Relaxed surfaces of PoTe (P2)

Miller indices refer to the conventional cell with roughly a = 7.8 Å, b = 4.5 Å, c = 6.1 Å, beta = 90.0°. A slab's termination, or an adsorbate's site, needn't be the most stable one. Unless it was free, the lattice is the bulk crystal's, which may come from another functional.

A (100) slab (6 Po and 6 Te atoms), relaxed in r2SCAN+rVV10 with the first 5 atoms held:
12
Lattice="4.5198 0 0 0 6.0858 0 0 0 28.159" pbc="T T F"
Te 1.608 4.119 11.132
Te 3.383 0.049 12.182
Te 1.608 2.065 13.232
Po 3.929 4.107 14.926
Po 1.363 0.065 16.07
Po 4.019 4.042 7.2
Po 1.454 0.005 8.259
Po 3.964 2.023 9.404
Po 3.929 2.106 17.185
Te 1.636 4.166 18.964
Te 3.381 0.12 20.034
Te 1.689 2.143 20.945

A (201) slab (30 Po and 30 Te atoms), relaxed in r2SCAN+rVV10:
60
Lattice="9.0396 0 0 0 14.4161 0 0 0 30.7143" pbc="T T F"
Po 6.116 5.701 7.391
Te 8.465 13.141 7.458
Po 8.44 9.356 8.254
Te 1.612 2.042 8.434
Te 6.099 2.173 8.449
Po 3.818 9.306 8.372
Po 8.543 6.421 8.871
Te 1.678 13.649 8.982
Te 6.245 13.822 9
Po 3.835 6.43 9.121
Po 5.909 10.366 10.332
Te 3.272 3.181 10.371
Te 7.845 3.218 10.389
Po 1.361 10.403 10.359
Te 1.39 7.061 11.715
Te 5.937 7.112 11.742
Po 3.793 14.337 11.666
Po 8.275 14.39 11.698
Te 1.419 4.266 12.344
Te 5.97 4.321 12.315
Po 3.831 11.421 12.369
Po 8.308 11.463 12.389
Po 1.275 1.007 13.703
Po 5.862 1.008 13.725
Te 3.238 8.215 13.652
Te 7.717 8.206 13.714
Po 3.778 4.955 14.966
Po 8.315 4.998 14.968
Te 1.402 12.132 15.032
Te 5.964 12.135 15.118
Te 1.444 9.32 15.597
Po 3.796 2.04 15.746
Po 8.298 2.084 15.749
Te 5.922 9.323 15.682
Po 1.342 6.031 16.989
Po 5.795 6.031 17.011
Te 3.197 13.248 17
Te 7.758 13.239 17.063
Po 3.788 9.992 18.326
Po 8.35 10.034 18.345
Te 1.45 2.718 18.399
Te 5.939 2.773 18.37
Po 3.755 7.065 19.016
Po 8.313 7.118 19.049
Te 1.417 14.343 18.972
Te 5.91 14.394 18.999
Te 3.325 3.82 20.325
Te 7.792 3.858 20.343
Po 1.389 11.089 20.382
Po 5.88 11.052 20.355
Po 8.355 0.609 21.593
Te 1.726 7.633 21.715
Te 6.197 7.805 21.732
Po 4.024 0.617 21.844
Te 1.579 4.866 22.265
Te 6.132 4.996 22.28
Po 8.338 12.149 22.342
Po 3.92 12.099 22.461
Po 1.596 1.338 23.323
Te 3.946 8.314 23.256

A (110) slab (12 Po and 12 Te atoms), relaxed in r2SCAN+rVV10 with the first 9 atoms held:
24
Lattice="6.0858 0 0 0.0327 8.9946 0 0 0 28.2923" pbc="T T F"
Te 2.032 1.19 12.113
Po 2.077 5.738 12.212
Te 0.049 8.385 13.12
Po 0.033 3.767 13.327
Po 4.075 1.489 14.97
Te 4.119 6.098 14.965
Te 2.065 7.914 16.021
Po 2.077 3.467 16.12
Te 0.049 6.114 17.027
Te 4.155 1.776 7.225
Po 4.114 6.07 7.21
Te 2.119 3.531 8.191
Po 2.103 8.031 8.235
Te 0.066 1.678 9.188
Po 0.097 6.061 9.391
Po 4.088 3.773 11.091
Te 4.11 8.382 11.082
Po 0.035 1.505 17.206
Te 4.058 3.873 18.95
Po 4.054 8.263 18.873
Po 2.027 1.237 20.045
Te 2.009 5.703 19.969
Te 6.064 3.986 20.94
Po 6.11 8.277 21.042

A (210) slab (15 Po and 15 Te atoms), relaxed in r2SCAN+rVV10 with the first 15 atoms held:
30
Lattice="6.0858 0 0 0.0327 11.9243 0 0 0 29.5495" pbc="T T F"
Te 4.119 9.129 11.603
Po 2.077 6.266 11.832
Po 0.033 4.039 12.239
Po 4.075 1.347 13.045
Te 2.065 10.499 13.196
Te 0.049 8.469 13.557
Te 4.119 5.703 14.551
Po 2.077 2.839 14.78
Po 0.033 0.612 15.187
Po 4.107 9.845 15.993
Te 2.065 7.073 16.143
Te 0.049 5.043 16.504
Te 4.119 2.277 17.498
Po 2.109 11.337 17.727
Po 0.065 9.11 18.134
Po 4.115 8.267 7.27
Te 4.125 0.738 8.783
Po 2.118 9.728 8.866
Po 0.07 7.54 9.28
Po 4.081 4.803 10.143
Te 2.075 2.038 10.252
Te 0.053 11.916 10.615
Po 4.083 6.416 18.911
Te 2.073 3.599 19.099
Te 0.015 1.66 19.457
Te 4.119 10.687 20.388
Po 2.073 7.814 20.678
Po 0.018 5.686 20.986
Te 2.05 0.09 21.93
Te 0.079 10.215 22.368

A (010) slab (9 Po and 9 Te atoms), relaxed in r2SCAN+rVV10 with the first 9 atoms held:
18
Lattice="6.0858 0 0 0.0327 7.7765 0 0 0 27.6136" pbc="T T F"
Po 0 0 11.424
Te 4.086 2.838 11.67
Te 2.032 4.939 11.67
Te 0.016 3.888 13.444
Po 2.044 1.144 13.99
Po 4.075 6.633 13.99
Po 0 0 15.944
Te 4.086 2.838 16.19
Te 2.032 4.939 16.19
Te 4.077 2.972 7.316
Te 2.042 4.805 7.316
Te 0.016 3.888 9.124
Po 2.013 1.079 9.462
Po 4.105 6.697 9.462
Te 0.016 3.888 17.9
Po 2.035 1.117 18.516
Po 4.084 6.66 18.516
Po 0 0 20.339

A (111) slab (15 Po and 15 Te atoms), relaxed in r2SCAN+rVV10 with the first 6 atoms held:
30
Lattice="7.5806 0 0 2.7211 8.5731 0 0 0 27.9322" pbc="T T F"
Te 2.908 7.898 13.733
Po 1.405 3.53 13.907
Te 2.863 0.371 13.973
Po 4.211 4.715 14.071
Po 5.815 2.138 14.189
Te 7.234 6.523 14.2
Te 5.593 2.474 7.234
Te 8.138 3.559 7.416
Po 9.733 7.807 7.618
Po 3.829 4.998 7.676
Po 7.025 6.531 7.738
Te 2.654 0.668 7.774
Te 2.931 0.884 10.552
Po 4.117 5.054 10.704
Te 5.606 1.969 10.792
Po 8.578 3.641 10.801
Te 10.015 8.071 10.842
Po 6.992 6.285 11.012
Po 1.484 3.212 17.245
Po 6.219 2.085 17.259
Te 2.789 7.48 17.251
Po 3.068 0.65 17.375
Te 7.797 6.391 17.396
Te 4.392 5.072 17.608
Te 4.424 4.86 20.382
Po 3.234 0.635 20.507
Te 7.754 6.344 20.481
Po 6.42 1.958 20.739
Te 1.737 3.129 20.799
Po 2.687 7.684 20.855

A (111) slab (15 Po and 15 Te atoms), relaxed in r2SCAN+rVV10 with the first 6 atoms held:
30
Lattice="7.5806 0 0 2.7211 8.5731 0 0 0 27.9322" pbc="T T F"
Te 2.908 7.898 13.733
Po 1.405 3.53 13.907
Te 2.863 0.371 13.973
Po 4.211 4.715 14.071
Po 5.815 2.138 14.189
Te 7.234 6.523 14.2
Te 5.616 2.495 7.225
Te 8.147 3.607 7.421
Po 9.782 7.83 7.576
Po 3.845 5.05 7.682
Po 7.053 6.553 7.677
Te 2.695 0.694 7.769
Te 2.946 0.882 10.542
Po 4.128 5.06 10.703
Te 5.64 1.961 10.792
Po 8.597 3.65 10.798
Te 10.02 8.086 10.837
Po 7.011 6.283 10.997
Te 2.791 7.526 17.241
Po 6.219 2.108 17.259
Po 1.474 3.276 17.257
Po 3.045 0.696 17.376
Te 7.786 6.429 17.376
Te 4.428 5.086 17.578
Te 4.604 5.004 20.352
Po 3.205 0.768 20.506
Te 7.73 6.502 20.49
Po 6.432 2.065 20.725
Te 1.626 3.206 20.841
Po 2.714 7.75 20.821
